Relaxed structures from a DFT study of gaseous In(NCO)3; name: tris(isocyanato)indium

They can include metastable forms and fragments. An ion may have rearranged or come apart. Learned potentials proposed many of the starting structures.

The neutral form of In(NCO)3 (3 C, 1 In, 3 N and 3 O atoms, singlet), relaxed in ωB97X-D3(BJ):
10
pbc="F F F"
In 0.001 0.001 0.003
O -3.112 0.2 -2.604
C -2.171 0.478 -1.975
N -1.196 0.837 -1.359
O 2.533 3.158 0.381
C 2.031 2.114 0.516
N 1.568 1.016 0.71
O 0.579 -3.363 2.214
C 0.14 -2.593 1.458
N -0.372 -1.849 0.656

The cation of In(NCO)3 (3 C, 1 In, 3 N and 3 O atoms, charge +1, doublet), relaxed in ωB97X-D3(BJ):
10
pbc="F F F"
In -0.251 -0.025 -0.226
O -4.021 0.679 0.86
C -2.877 0.546 0.893
N -1.666 0.425 1.019
O 3.213 0.248 2.849
C 2.353 0.178 2.08
N 1.442 0.103 1.267
O 0.403 -0.935 -4.051
C 0.569 -0.718 -2.933
N 0.836 -0.502 -1.758

The anion of In(NCO)3 (3 C, 1 In, 3 N and 3 O atoms, charge -1, doublet), relaxed in ωB97X-D3(BJ):
10
pbc="F F F"
In 0.167 -0.245 -0.439
O -2.985 1.87 -2.346
C -2.198 1.479 -1.545
N -1.427 1.118 -0.711
O 4.004 1.483 0.128
C 2.858 1.192 0.25
N 1.707 0.93 0.41
O -0.94 -3.744 1.691
C -0.705 -2.614 1.403
N -0.48 -1.47 1.159
